Relaxed structures from a DFT study of these cases:
- a 2-atom Mn cluster on bare TiN(111), ending in Ti
- a single Mn adatom on bare TiN(111), ending in Ti
- a 3-atom Mn cluster on bare TiN(111), ending in Ti
- a 4-atom Mn cluster on bare TiN(111), ending in Ti
- a 5-atom Mn cluster on bare TiN(111), ending in Ti
- a 6-atom Mn cluster on bare TiN(111), ending in Ti

They can include metastable forms and reference structures, such as a clean host or a free molecule. Learned potentials proposed many of the starting structures, and made any amorphous part.

A slab (MnN36O12Ti48, net moment 1 μB), relaxed in PBEsol with the first 48 atoms held:
97
Lattice="10.3475 0 0 -5.1737 8.9612 0 0 0 26.7" pbc="T T F"
O 1.725 0 2
O 6.898 0 2
O -0.862 1.494 2
O 4.311 1.494 2
O 1.725 2.987 2
O 6.898 2.987 2
O -0.862 4.481 2
O 4.311 4.481 2
O -3.449 5.974 2
O 1.725 5.974 2
O -0.862 7.468 2
O 4.311 7.468 2
Ti 3.449 0 2.95
Ti 8.623 0 2.95
Ti 0.862 1.494 2.95
Ti 6.036 1.494 2.95
Ti -1.725 2.987 2.95
Ti 3.449 2.987 2.95
Ti 0.862 4.481 2.95
Ti 6.036 4.481 2.95
Ti -1.725 5.974 2.95
Ti 3.449 5.974 2.95
Ti -4.312 7.468 2.95
Ti 0.862 7.468 2.95
N 0 0 4.17
N 5.174 0 4.17
N 2.587 1.494 4.17
N 7.761 1.494 4.17
N 0 2.987 4.17
N 5.174 2.987 4.17
N -2.587 4.481 4.17
N 2.587 4.481 4.17
N 0 5.974 4.17
N 5.174 5.974 4.17
N -2.587 7.468 4.17
N 2.587 7.468 4.17
Ti 1.725 0 5.389
Ti 6.898 0 5.389
Ti -0.862 1.494 5.389
Ti 4.311 1.494 5.389
Ti 1.725 2.987 5.389
Ti 6.898 2.987 5.389
Ti -0.862 4.481 5.389
Ti 4.311 4.481 5.389
Ti -3.449 5.974 5.389
Ti 1.725 5.974 5.389
Ti -0.862 7.468 5.389
Ti 4.311 7.468 5.389
N 3.444 0.003 6.614
N 8.627 0.008 6.607
N 0.866 1.501 6.614
N 6.039 1.494 6.612
N -1.72 2.994 6.614
N 3.454 2.985 6.614
N 0.865 4.485 6.613
N 6.041 4.478 6.613
N -1.729 5.977 6.614
N 3.454 5.97 6.606
N -4.313 7.47 6.612
N 0.856 7.47 6.606
Ti 0.003 0.01 7.839
Ti 2.588 1.494 7.849
Ti 7.768 1.501 7.838
Ti 0.006 2.998 7.846
Ti 5.18 2.979 7.844
Ti -2.586 4.481 7.848
Ti 2.594 4.474 7.838
Ti -0.009 5.977 7.838
Ti 5.177 5.965 7.838
Ti -2.599 7.469 7.844
Ti 2.588 7.467 7.802
Ti -0.01 8.96 7.838
N 6.899 0.008 9.033
N 1.726 5.974 9.033
N 4.317 7.471 9.035
N 1.722 0.002 9.078
N -0.853 1.51 9.069
N 4.318 1.494 9.078
N 1.727 2.994 9.078
N 6.901 2.985 9.078
N -0.857 4.486 9.078
N 4.32 4.472 9.068
N -3.451 5.979 9.077
N -0.877 7.472 9.068
Ti -1.719 5.987 10.15
Ti 3.435 6.013 10.139
Ti 0.906 7.474 10.136
Ti 3.432 8.931 10.139
Ti 3.454 0.001 10.151
Ti 0.86 1.5 10.151
Ti 6.049 1.482 10.163
Ti -1.718 2.99 10.151
Ti 3.458 2.998 10.15
Ti 0.88 4.509 10.164
Ti 6.034 4.487 10.151
Ti 6.016 7.473 10.164
Mn 2.566 7.471 12.141

A slab (MnN36O12Ti48, net moment 1.1 μB), relaxed in PBEsol with the first 48 atoms held:
97
Lattice="10.3475 0 0 -5.1737 8.9612 0 0 0 26.7" pbc="T T F"
O 1.725 0 2
O 6.898 0 2
O -0.862 1.494 2
O 4.311 1.494 2
O 1.725 2.987 2
O 6.898 2.987 2
O -0.862 4.481 2
O 4.311 4.481 2
O -3.449 5.974 2
O 1.725 5.974 2
O -0.862 7.468 2
O 4.311 7.468 2
Ti 3.449 0 2.95
Ti 8.623 0 2.95
Ti 0.862 1.494 2.95
Ti 6.036 1.494 2.95
Ti -1.725 2.987 2.95
Ti 3.449 2.987 2.95
Ti 0.862 4.481 2.95
Ti 6.036 4.481 2.95
Ti -1.725 5.974 2.95
Ti 3.449 5.974 2.95
Ti -4.312 7.468 2.95
Ti 0.862 7.468 2.95
N 0 0 4.17
N 5.174 0 4.17
N 2.587 1.494 4.17
N 7.761 1.494 4.17
N 0 2.987 4.17
N 5.174 2.987 4.17
N -2.587 4.481 4.17
N 2.587 4.481 4.17
N 0 5.974 4.17
N 5.174 5.974 4.17
N -2.587 7.468 4.17
N 2.587 7.468 4.17
Ti 1.725 0 5.389
Ti 6.898 0 5.389
Ti -0.862 1.494 5.389
Ti 4.311 1.494 5.389
Ti 1.725 2.987 5.389
Ti 6.898 2.987 5.389
Ti -0.862 4.481 5.389
Ti 4.311 4.481 5.389
Ti -3.449 5.974 5.389
Ti 1.725 5.974 5.389
Ti -0.862 7.468 5.389
Ti 4.311 7.468 5.389
N 3.454 0.009 6.611
N 8.626 0.001 6.614
N 0.866 1.494 6.615
N 6.04 1.497 6.613
N -1.718 2.982 6.611
N 3.448 2.99 6.614
N 0.861 4.481 6.613
N 6.034 4.482 6.605
N -1.72 5.978 6.605
N 3.442 5.978 6.611
N -4.312 7.473 6.608
N 0.864 7.473 6.614
Ti 5.175 0.007 7.846
Ti 2.589 1.494 7.849
Ti 7.769 1.494 7.848
Ti -0.002 2.981 7.849
Ti 5.172 2.99 7.84
Ti -2.579 4.469 7.819
Ti 2.581 4.484 7.845
Ti 0 5.978 7.839
Ti 5.159 5.979 7.825
Ti -2.583 7.483 7.825
Ti 2.587 7.467 7.848
Ti -5.17 8.957 7.849
N -3.448 5.979 8.989
N 1.728 0.004 9.077
N 6.902 0.006 9.074
N -0.862 1.501 9.082
N 4.313 1.496 9.076
N 1.724 2.991 9.074
N 6.909 2.98 9.062
N -0.855 4.472 9.062
N 4.292 4.486 9.062
N 1.728 5.978 9.077
N -0.851 7.49 9.063
N 4.313 7.47 9.077
Ti 6.05 4.509 10.11
Ti -1.744 5.982 10.11
Ti 8.631 0.008 10.154
Ti 0.863 1.497 10.155
Ti 6.041 1.505 10.155
Ti -1.736 3.021 10.174
Ti 3.449 2.993 10.152
Ti 0.862 4.491 10.155
Ti 3.466 5.979 10.158
Ti -4.283 7.431 10.156
Ti 0.869 7.475 10.153
Ti -1.725 8.957 10.16
Mn -3.235 5.603 12.16

A slab (MnN36O12Ti48, net moment 1.3 μB), relaxed in PBEsol with the first 48 atoms held:
97
Lattice="10.3475 0 0 -5.1737 8.9612 0 0 0 26.7" pbc="T T F"
O 1.725 0 2
O 6.898 0 2
O -0.862 1.494 2
O 4.311 1.494 2
O 1.725 2.987 2
O 6.898 2.987 2
O -0.862 4.481 2
O 4.311 4.481 2
O -3.449 5.974 2
O 1.725 5.974 2
O -0.862 7.468 2
O 4.311 7.468 2
Ti 3.449 0 2.95
Ti 8.623 0 2.95
Ti 0.862 1.494 2.95
Ti 6.036 1.494 2.95
Ti -1.725 2.987 2.95
Ti 3.449 2.987 2.95
Ti 0.862 4.481 2.95
Ti 6.036 4.481 2.95
Ti -1.725 5.974 2.95
Ti 3.449 5.974 2.95
Ti -4.312 7.468 2.95
Ti 0.862 7.468 2.95
N 0 0 4.17
N 5.174 0 4.17
N 2.587 1.494 4.17
N 7.761 1.494 4.17
N 0 2.987 4.17
N 5.174 2.987 4.17
N -2.587 4.481 4.17
N 2.587 4.481 4.17
N 0 5.974 4.17
N 5.174 5.974 4.17
N -2.587 7.468 4.17
N 2.587 7.468 4.17
Ti 1.725 0 5.389
Ti 6.898 0 5.389
Ti -0.862 1.494 5.389
Ti 4.311 1.494 5.389
Ti 1.725 2.987 5.389
Ti 6.898 2.987 5.389
Ti -0.862 4.481 5.389
Ti 4.311 4.481 5.389
Ti -3.449 5.974 5.389
Ti 1.725 5.974 5.389
Ti -0.862 7.468 5.389
Ti 4.311 7.468 5.389
N 8.626 0.005 6.615
N 0.865 1.488 6.615
N 6.039 1.499 6.614
N -1.724 2.989 6.613
N 3.452 2.982 6.615
N 0.866 4.474 6.607
N 6.03 4.481 6.615
N -1.732 5.974 6.607
N 3.447 5.974 6.614
N 0.866 7.474 6.607
N 6.03 7.468 6.614
N -1.724 8.96 6.614
Ti 0 0 7.849
Ti 5.18 0.008 7.837
Ti 2.591 1.485 7.848
Ti 7.765 1.502 7.847
Ti 0.006 2.979 7.837
Ti 5.174 2.987 7.849
Ti 2.59 4.471 7.838
Ti 7.751 4.482 7.837
Ti 0 5.974 7.804
Ti 5.164 5.974 7.847
Ti -2.597 7.466 7.837
Ti 2.59 7.476 7.837
N -0.864 4.477 9.03
N 1.728 5.974 9.031
N -0.864 7.471 9.029
N 6.905 0.012 9.065
N -0.863 1.497 9.076
N 4.311 1.49 9.076
N 1.731 2.975 9.066
N 6.901 2.988 9.076
N 4.309 4.483 9.076
N 6.883 5.974 9.065
N 4.309 7.465 9.075
N -3.446 8.96 9.076
Ti 0.844 4.512 10.137
Ti -1.689 5.975 10.133
Ti 0.844 7.438 10.134
Ti 8.618 0 10.153
Ti 0.864 1.499 10.153
Ti 6.038 1.488 10.153
Ti -1.712 3.009 10.163
Ti 3.444 2.988 10.154
Ti 6.039 4.485 10.153
Ti 3.425 5.974 10.164
Ti -4.308 7.463 10.154
Ti -1.711 8.939 10.164
Mn -0.019 5.989 12.148

A slab (MnN36O12Ti48, net moment 1.3 μB), relaxed in PBEsol with the first 48 atoms held:
97
Lattice="10.3475 0 0 -5.1737 8.9612 0 0 0 26.7" pbc="T T F"
O 1.725 0 2
O 6.898 0 2
O -0.862 1.494 2
O 4.311 1.494 2
O 1.725 2.987 2
O 6.898 2.987 2
O -0.862 4.481 2
O 4.311 4.481 2
O -3.449 5.974 2
O 1.725 5.974 2
O -0.862 7.468 2
O 4.311 7.468 2
Ti 3.449 0 2.95
Ti 8.623 0 2.95
Ti 0.862 1.494 2.95
Ti 6.036 1.494 2.95
Ti -1.725 2.987 2.95
Ti 3.449 2.987 2.95
Ti 0.862 4.481 2.95
Ti 6.036 4.481 2.95
Ti -1.725 5.974 2.95
Ti 3.449 5.974 2.95
Ti -4.312 7.468 2.95
Ti 0.862 7.468 2.95
N 0 0 4.17
N 5.174 0 4.17
N 2.587 1.494 4.17
N 7.761 1.494 4.17
N 0 2.987 4.17
N 5.174 2.987 4.17
N -2.587 4.481 4.17
N 2.587 4.481 4.17
N 0 5.974 4.17
N 5.174 5.974 4.17
N -2.587 7.468 4.17
N 2.587 7.468 4.17
Ti 1.725 0 5.389
Ti 6.898 0 5.389
Ti -0.862 1.494 5.389
Ti 4.311 1.494 5.389
Ti 1.725 2.987 5.389
Ti 6.898 2.987 5.389
Ti -0.862 4.481 5.389
Ti 4.311 4.481 5.389
Ti -3.449 5.974 5.389
Ti 1.725 5.974 5.389
Ti -0.862 7.468 5.389
Ti 4.311 7.468 5.389
N 3.443 0 6.615
N 8.627 0.007 6.608
N 0.865 1.499 6.615
N 6.038 1.492 6.614
N -1.722 2.992 6.615
N 3.452 2.981 6.615
N 0.863 4.481 6.613
N 6.039 4.476 6.615
N -1.731 5.974 6.614
N 3.453 5.969 6.606
N 0.856 7.468 6.606
N 6.034 7.469 6.614
Ti 0.001 0.009 7.841
Ti 5.165 -0.001 7.837
Ti 2.588 1.494 7.85
Ti 7.768 1.499 7.841
Ti 0.004 2.994 7.847
Ti 5.178 2.979 7.848
Ti -2.587 4.482 7.85
Ti 2.593 4.472 7.835
Ti -0.011 5.975 7.835
Ti 5.177 5.967 7.837
Ti -2.596 7.468 7.848
Ti 2.588 7.47 7.805
N 6.899 0.005 9.034
N 1.723 5.971 9.023
N 4.315 7.471 9.035
N -0.858 1.502 9.069
N 4.315 1.493 9.076
N 1.724 2.991 9.076
N 6.898 2.984 9.076
N -0.858 4.482 9.076
N 4.32 4.468 9.064
N -3.451 5.977 9.076
N -0.878 7.469 9.064
N -3.452 8.959 9.076
Ti 3.431 6.001 10.127
Ti 0.894 7.466 10.126
Ti 3.43 8.929 10.148
Ti 0.857 1.494 10.151
Ti 6.047 1.475 10.163
Ti -1.722 2.983 10.151
Ti 3.451 2.994 10.153
Ti 0.877 4.506 10.164
Ti 6.032 4.481 10.152
Ti -1.72 5.979 10.153
Ti 6.014 7.468 10.163
Ti -1.722 8.958 10.152
Mn 2.516 7.352 12.146

A slab (MnN36O12Ti48, net moment 2.3 μB), relaxed in r2SCAN+rVV10 with the first 48 atoms held:
97
Lattice="10.3475 0 0 -5.1737 8.9612 0 0 0 26.7" pbc="T T F"
O 1.725 0 2
O 6.898 0 2
O -0.862 1.494 2
O 4.311 1.494 2
O 1.725 2.987 2
O 6.898 2.987 2
O -0.862 4.481 2
O 4.311 4.481 2
O -3.449 5.974 2
O 1.725 5.974 2
O -0.862 7.468 2
O 4.311 7.468 2
Ti 3.449 0 2.95
Ti 8.623 0 2.95
Ti 0.862 1.494 2.95
Ti 6.036 1.494 2.95
Ti -1.725 2.987 2.95
Ti 3.449 2.987 2.95
Ti 0.862 4.481 2.95
Ti 6.036 4.481 2.95
Ti -1.725 5.974 2.95
Ti 3.449 5.974 2.95
Ti -4.312 7.468 2.95
Ti 0.862 7.468 2.95
N 0 0 4.17
N 5.174 0 4.17
N 2.587 1.494 4.17
N 7.761 1.494 4.17
N 0 2.987 4.17
N 5.174 2.987 4.17
N -2.587 4.481 4.17
N 2.587 4.481 4.17
N 0 5.974 4.17
N 5.174 5.974 4.17
N -2.587 7.468 4.17
N 2.587 7.468 4.17
Ti 1.725 0 5.389
Ti 6.898 0 5.389
Ti -0.862 1.494 5.389
Ti 4.311 1.494 5.389
Ti 1.725 2.987 5.389
Ti 6.898 2.987 5.389
Ti -0.862 4.481 5.389
Ti 4.311 4.481 5.389
Ti -3.449 5.974 5.389
Ti 1.725 5.974 5.389
Ti -0.862 7.468 5.389
Ti 4.311 7.468 5.389
N 3.45 0 6.629
N 8.626 0.004 6.632
N 0.864 1.489 6.631
N 6.038 1.498 6.632
N -1.724 2.987 6.628
N 3.453 2.984 6.631
N 0.866 4.475 6.623
N 6.031 4.48 6.631
N -1.731 5.974 6.623
N 3.448 5.975 6.629
N 0.866 7.474 6.623
N 6.031 7.469 6.631
Ti 0.001 5.975 7.835
Ti 0 0 7.877
Ti 5.177 0.005 7.863
Ti 2.589 1.49 7.875
Ti 7.763 1.498 7.876
Ti 0.003 2.982 7.862
Ti 5.174 2.987 7.877
Ti 2.59 4.476 7.862
Ti 7.754 4.48 7.862
Ti 5.169 5.974 7.875
Ti -2.593 7.469 7.862
Ti 2.589 7.473 7.864
N 1.726 0 9.095
N 6.903 0.008 9.082
N -0.863 1.495 9.097
N 4.311 1.493 9.096
N 1.731 2.977 9.079
N 6.9 2.987 9.097
N -0.865 4.477 9.058
N 4.311 4.482 9.095
N 1.73 5.975 9.062
N 6.886 5.975 9.079
N -0.864 7.473 9.061
N 4.311 7.467 9.095
Ti 8.615 -0.001 10.22
Ti 0.866 1.501 10.219
Ti 6.04 1.486 10.22
Ti -1.712 3.009 10.228
Ti 3.441 2.988 10.22
Ti 0.854 4.493 10.178
Ti 6.04 4.488 10.219
Ti -1.711 5.974 10.177
Ti 3.43 5.973 10.226
Ti -4.307 7.461 10.22
Ti 0.853 7.453 10.186
Ti -1.715 8.943 10.226
Mn -0.029 5.935 12.304

A slab (MnN36O12Ti48, net moment 1.7 μB), relaxed in RPBE with the first 48 atoms held:
97
Lattice="10.3475 0 0 -5.1737 8.9612 0 0 0 26.7" pbc="T T F"
O 1.725 0 2
O 6.898 0 2
O -0.862 1.494 2
O 4.311 1.494 2
O 1.725 2.987 2
O 6.898 2.987 2
O -0.862 4.481 2
O 4.311 4.481 2
O -3.449 5.974 2
O 1.725 5.974 2
O -0.862 7.468 2
O 4.311 7.468 2
Ti 3.449 0 2.95
Ti 8.623 0 2.95
Ti 0.862 1.494 2.95
Ti 6.036 1.494 2.95
Ti -1.725 2.987 2.95
Ti 3.449 2.987 2.95
Ti 0.862 4.481 2.95
Ti 6.036 4.481 2.95
Ti -1.725 5.974 2.95
Ti 3.449 5.974 2.95
Ti -4.312 7.468 2.95
Ti 0.862 7.468 2.95
N 0 0 4.17
N 5.174 0 4.17
N 2.587 1.494 4.17
N 7.761 1.494 4.17
N 0 2.987 4.17
N 5.174 2.987 4.17
N -2.587 4.481 4.17
N 2.587 4.481 4.17
N 0 5.974 4.17
N 5.174 5.974 4.17
N -2.587 7.468 4.17
N 2.587 7.468 4.17
Ti 1.725 0 5.389
Ti 6.898 0 5.389
Ti -0.862 1.494 5.389
Ti 4.311 1.494 5.389
Ti 1.725 2.987 5.389
Ti 6.898 2.987 5.389
Ti -0.862 4.481 5.389
Ti 4.311 4.481 5.389
Ti -3.449 5.974 5.389
Ti 1.725 5.974 5.389
Ti -0.862 7.468 5.389
Ti 4.311 7.468 5.389
N 3.45 0 6.662
N 8.625 0.004 6.664
N 0.865 1.489 6.663
N 6.038 1.498 6.664
N -1.724 2.988 6.662
N 3.452 2.983 6.664
N 0.865 4.476 6.655
N 6.031 4.481 6.663
N -1.73 5.974 6.656
N 3.448 5.974 6.662
N 0.865 7.473 6.656
N 6.031 7.468 6.663
Ti 0 0 7.929
Ti 5.178 0.006 7.918
Ti 2.59 1.488 7.928
Ti 7.764 1.499 7.928
Ti 0.004 2.981 7.917
Ti 5.174 2.987 7.929
Ti 2.59 4.474 7.917
Ti 7.754 4.481 7.918
Ti 0 5.974 7.889
Ti 5.168 5.974 7.928
Ti -2.594 7.467 7.917
Ti 2.59 7.474 7.918
N -0.864 4.477 9.138
N 1.729 5.974 9.139
N -0.865 7.472 9.138
N 1.726 0.001 9.175
N 6.904 0.01 9.164
N -0.864 1.496 9.176
N 4.31 1.492 9.175
N 1.731 2.977 9.164
N 6.901 2.987 9.176
N 4.311 4.483 9.175
N 6.885 5.975 9.163
N 4.311 7.466 9.175
Ti 0.863 1.498 10.306
Ti 6.037 1.489 10.308
Ti -1.713 3.007 10.318
Ti 3.446 2.988 10.306
Ti 0.852 4.499 10.282
Ti 6.039 4.484 10.306
Ti -1.706 5.974 10.28
Ti 3.428 5.974 10.317
Ti 0.852 7.45 10.283
Ti -4.309 7.465 10.308
Ti -1.714 8.943 10.316
Ti 3.445 8.96 10.307
Mn -0.01 5.957 12.405

A slab (Mn2N36O12Ti48, net moment 3.3 μB), relaxed in PBEsol with the first 48 atoms held:
98
Lattice="10.3475 0 0 -5.1737 8.9612 0 0 0 26.7" pbc="T T F"
O 1.725 0 2
O 6.898 0 2
O -0.862 1.494 2
O 4.311 1.494 2
O 1.725 2.987 2
O 6.898 2.987 2
O -0.862 4.481 2
O 4.311 4.481 2
O -3.449 5.974 2
O 1.725 5.974 2
O -0.862 7.468 2
O 4.311 7.468 2
Ti 3.449 0 2.95
Ti 8.623 0 2.95
Ti 0.862 1.494 2.95
Ti 6.036 1.494 2.95
Ti -1.725 2.987 2.95
Ti 3.449 2.987 2.95
Ti 0.862 4.481 2.95
Ti 6.036 4.481 2.95
Ti -1.725 5.974 2.95
Ti 3.449 5.974 2.95
Ti -4.312 7.468 2.95
Ti 0.862 7.468 2.95
N 0 0 4.17
N 5.174 0 4.17
N 2.587 1.494 4.17
N 7.761 1.494 4.17
N 0 2.987 4.17
N 5.174 2.987 4.17
N -2.587 4.481 4.17
N 2.587 4.481 4.17
N 0 5.974 4.17
N 5.174 5.974 4.17
N -2.587 7.468 4.17
N 2.587 7.468 4.17
Ti 1.725 0 5.389
Ti 6.898 0 5.389
Ti -0.862 1.494 5.389
Ti 4.311 1.494 5.389
Ti 1.725 2.987 5.389
Ti 6.898 2.987 5.389
Ti -0.862 4.481 5.389
Ti 4.311 4.481 5.389
Ti -3.449 5.974 5.389
Ti 1.725 5.974 5.389
Ti -0.862 7.468 5.389
Ti 4.311 7.468 5.389
N 3.456 0.009 6.614
N 0.862 1.491 6.616
N 6.043 1.492 6.609
N -1.723 2.983 6.609
N 3.441 2.99 6.609
N 0.855 4.482 6.614
N 6.034 4.488 6.601
N -1.719 5.984 6.609
N 3.445 5.975 6.614
N -4.306 7.474 6.614
N 0.869 7.469 6.616
N 3.455 8.956 6.617
Ti 5.185 0.001 7.846
Ti 2.581 1.494 7.844
Ti 7.77 1.48 7.839
Ti -0.005 2.98 7.845
Ti 5.171 2.986 7.809
Ti -2.583 4.483 7.811
Ti 2.565 4.481 7.838
Ti 0.003 5.979 7.844
Ti 5.167 5.987 7.831
Ti -2.575 7.487 7.838
Ti 2.591 7.463 7.854
Ti -5.169 8.956 7.854
N 6.904 2.984 9.023
N 4.298 4.489 9.019
N -3.444 5.992 9.019
N 1.73 -0.001 9.086
N -0.859 1.489 9.08
N 4.318 1.494 9.053
N 1.71 2.991 9.077
N -0.861 4.479 9.053
N 1.727 5.972 9.087
N -0.853 7.484 9.078
N 4.318 7.463 9.091
N 1.732 8.959 9.08
Ti 3.489 3.005 10.138
Ti 6.045 4.476 10.13
Ti -1.748 5.954 10.139
Ti 3.465 0.019 10.165
Ti 8.627 0.005 10.154
Ti 0.863 1.502 10.153
Ti 6.031 1.54 10.162
Ti 8.597 3.02 10.162
Ti 0.847 4.482 10.166
Ti 3.466 5.949 10.167
Ti -4.288 7.446 10.166
Ti 0.867 7.476 10.155
Mn 5.169 3.275 12.152
Mn 7.522 4.618 12.152

A slab (Mn2N36O12Ti48, net moment 3.4 μB), relaxed in PBEsol with the first 48 atoms held:
98
Lattice="10.3475 0 0 -5.1737 8.9612 0 0 0 26.7" pbc="T T F"
O 1.725 0 2
O 6.898 0 2
O -0.862 1.494 2
O 4.311 1.494 2
O 1.725 2.987 2
O 6.898 2.987 2
O -0.862 4.481 2
O 4.311 4.481 2
O -3.449 5.974 2
O 1.725 5.974 2
O -0.862 7.468 2
O 4.311 7.468 2
Ti 3.449 0 2.95
Ti 8.623 0 2.95
Ti 0.862 1.494 2.95
Ti 6.036 1.494 2.95
Ti -1.725 2.987 2.95
Ti 3.449 2.987 2.95
Ti 0.862 4.481 2.95
Ti 6.036 4.481 2.95
Ti -1.725 5.974 2.95
Ti 3.449 5.974 2.95
Ti -4.312 7.468 2.95
Ti 0.862 7.468 2.95
N 0 0 4.17
N 5.174 0 4.17
N 2.587 1.494 4.17
N 7.761 1.494 4.17
N 0 2.987 4.17
N 5.174 2.987 4.17
N -2.587 4.481 4.17
N 2.587 4.481 4.17
N 0 5.974 4.17
N 5.174 5.974 4.17
N -2.587 7.468 4.17
N 2.587 7.468 4.17
Ti 1.725 0 5.389
Ti 6.898 0 5.389
Ti -0.862 1.494 5.389
Ti 4.311 1.494 5.389
Ti 1.725 2.987 5.389
Ti 6.898 2.987 5.389
Ti -0.862 4.481 5.389
Ti 4.311 4.481 5.389
Ti -3.449 5.974 5.389
Ti 1.725 5.974 5.389
Ti -0.862 7.468 5.389
Ti 4.311 7.468 5.389
N 3.453 0.01 6.616
N 0.865 1.499 6.617
N 6.04 1.489 6.609
N -1.718 2.984 6.611
N 3.444 2.992 6.613
N 0.855 4.484 6.617
N 6.04 4.48 6.601
N -1.722 5.983 6.613
N 3.443 5.974 6.609
N -4.305 7.476 6.609
N 0.859 7.469 6.616
N 3.456 8.954 6.612
Ti 0.005 0.004 7.845
Ti 5.177 0.002 7.849
Ti 7.775 1.473 7.829
Ti 5.166 2.981 7.821
Ti -2.572 4.483 7.825
Ti 2.57 4.479 7.843
Ti 5.173 5.977 7.811
Ti -2.576 7.485 7.84
Ti 2.582 7.464 7.844
Ti 2.587 1.505 7.854
Ti -0.004 2.988 7.854
Ti -0.009 5.977 7.854
N 6.909 2.979 8.99
N 4.296 4.481 9.026
N -3.434 5.992 9.023
N 4.312 7.473 9.05
N 1.734 0.016 9.077
N -0.858 1.488 9.082
N 4.305 1.504 9.077
N 1.733 2.993 9.089
N -0.867 4.489 9.086
N 1.713 5.976 9.077
N -0.866 7.468 9.086
N 1.738 8.949 9.075
Ti 6.061 1.528 10.128
Ti 6.033 4.497 10.114
Ti 3.487 5.978 10.148
Ti 6.027 7.444 10.144
Ti 3.454 0.01 10.16
Ti 0.869 1.501 10.157
Ti 3.486 3.016 10.183
Ti 8.581 2.986 10.15
Ti 0.862 4.487 10.158
Ti -1.756 5.974 10.177
Ti 0.865 7.469 10.155
Ti 3.456 8.958 10.169
Mn 5.327 5.759 12.144
Mn 6.54 3.201 12.157

A slab (Mn2N36O12Ti48, net moment 0.8 μB), relaxed in PBEsol with the first 48 atoms held:
98
Lattice="10.3475 0 0 -5.1737 8.9612 0 0 0 26.7" pbc="T T F"
O 1.725 0 2
O 6.898 0 2
O -0.862 1.494 2
O 4.311 1.494 2
O 1.725 2.987 2
O 6.898 2.987 2
O -0.862 4.481 2
O 4.311 4.481 2
O -3.449 5.974 2
O 1.725 5.974 2
O -0.862 7.468 2
O 4.311 7.468 2
Ti 3.449 0 2.95
Ti 8.623 0 2.95
Ti 0.862 1.494 2.95
Ti 6.036 1.494 2.95
Ti -1.725 2.987 2.95
Ti 3.449 2.987 2.95
Ti 0.862 4.481 2.95
Ti 6.036 4.481 2.95
Ti -1.725 5.974 2.95
Ti 3.449 5.974 2.95
Ti -4.312 7.468 2.95
Ti 0.862 7.468 2.95
N 0 0 4.17
N 5.174 0 4.17
N 2.587 1.494 4.17
N 7.761 1.494 4.17
N 0 2.987 4.17
N 5.174 2.987 4.17
N -2.587 4.481 4.17
N 2.587 4.481 4.17
N 0 5.974 4.17
N 5.174 5.974 4.17
N -2.587 7.468 4.17
N 2.587 7.468 4.17
Ti 1.725 0 5.389
Ti 6.898 0 5.389
Ti -0.862 1.494 5.389
Ti 4.311 1.494 5.389
Ti 1.725 2.987 5.389
Ti 6.898 2.987 5.389
Ti -0.862 4.481 5.389
Ti 4.311 4.481 5.389
Ti -3.449 5.974 5.389
Ti 1.725 5.974 5.389
Ti -0.862 7.468 5.389
Ti 4.311 7.468 5.389
N 3.442 0.005 6.614
N 8.624 0.01 6.604
N 0.869 1.505 6.616
N 6.039 1.492 6.617
N -1.716 2.988 6.617
N 3.458 2.986 6.617
N 0.866 4.483 6.617
N 6.042 4.47 6.616
N -1.732 5.97 6.614
N 3.451 5.965 6.604
N 0.851 7.468 6.604
N 6.034 7.468 6.605
Ti 0.003 0.023 7.83
Ti 5.158 -0.001 7.838
Ti 7.771 1.501 7.847
Ti 2.597 4.473 7.847
Ti -0.016 5.975 7.838
Ti 5.176 5.952 7.83
Ti -2.597 7.468 7.837
Ti 2.581 7.468 7.795
Ti 2.591 1.505 7.853
Ti 0.014 2.997 7.855
Ti 5.188 2.977 7.855
Ti 7.764 4.469 7.853
N 6.897 0.006 9.02
N 1.723 5.968 9.02
N 4.301 7.468 8.975
N 1.733 0.024 9.06
N -0.855 1.501 9.079
N 4.318 1.494 9.082
N 1.729 2.993 9.09
N 6.903 2.981 9.09
N -0.856 4.48 9.082
N 4.319 4.474 9.079
N 6.907 5.951 9.06
N -0.879 7.468 9.063
Ti -1.72 5.979 10.149
Ti 0.918 7.468 10.123
Ti 6.003 7.468 10.101
Ti -1.72 8.957 10.149
Ti 0.855 1.476 10.169
Ti 6.053 1.467 10.168
Ti -1.718 2.979 10.159
Ti 3.456 2.996 10.159
Ti 0.879 4.508 10.168
Ti 6.028 4.499 10.169
Ti 3.441 6.043 10.179
Ti 3.441 8.893 10.179
Mn 2.367 7.468 12.047
Mn 4.694 7.469 12.062
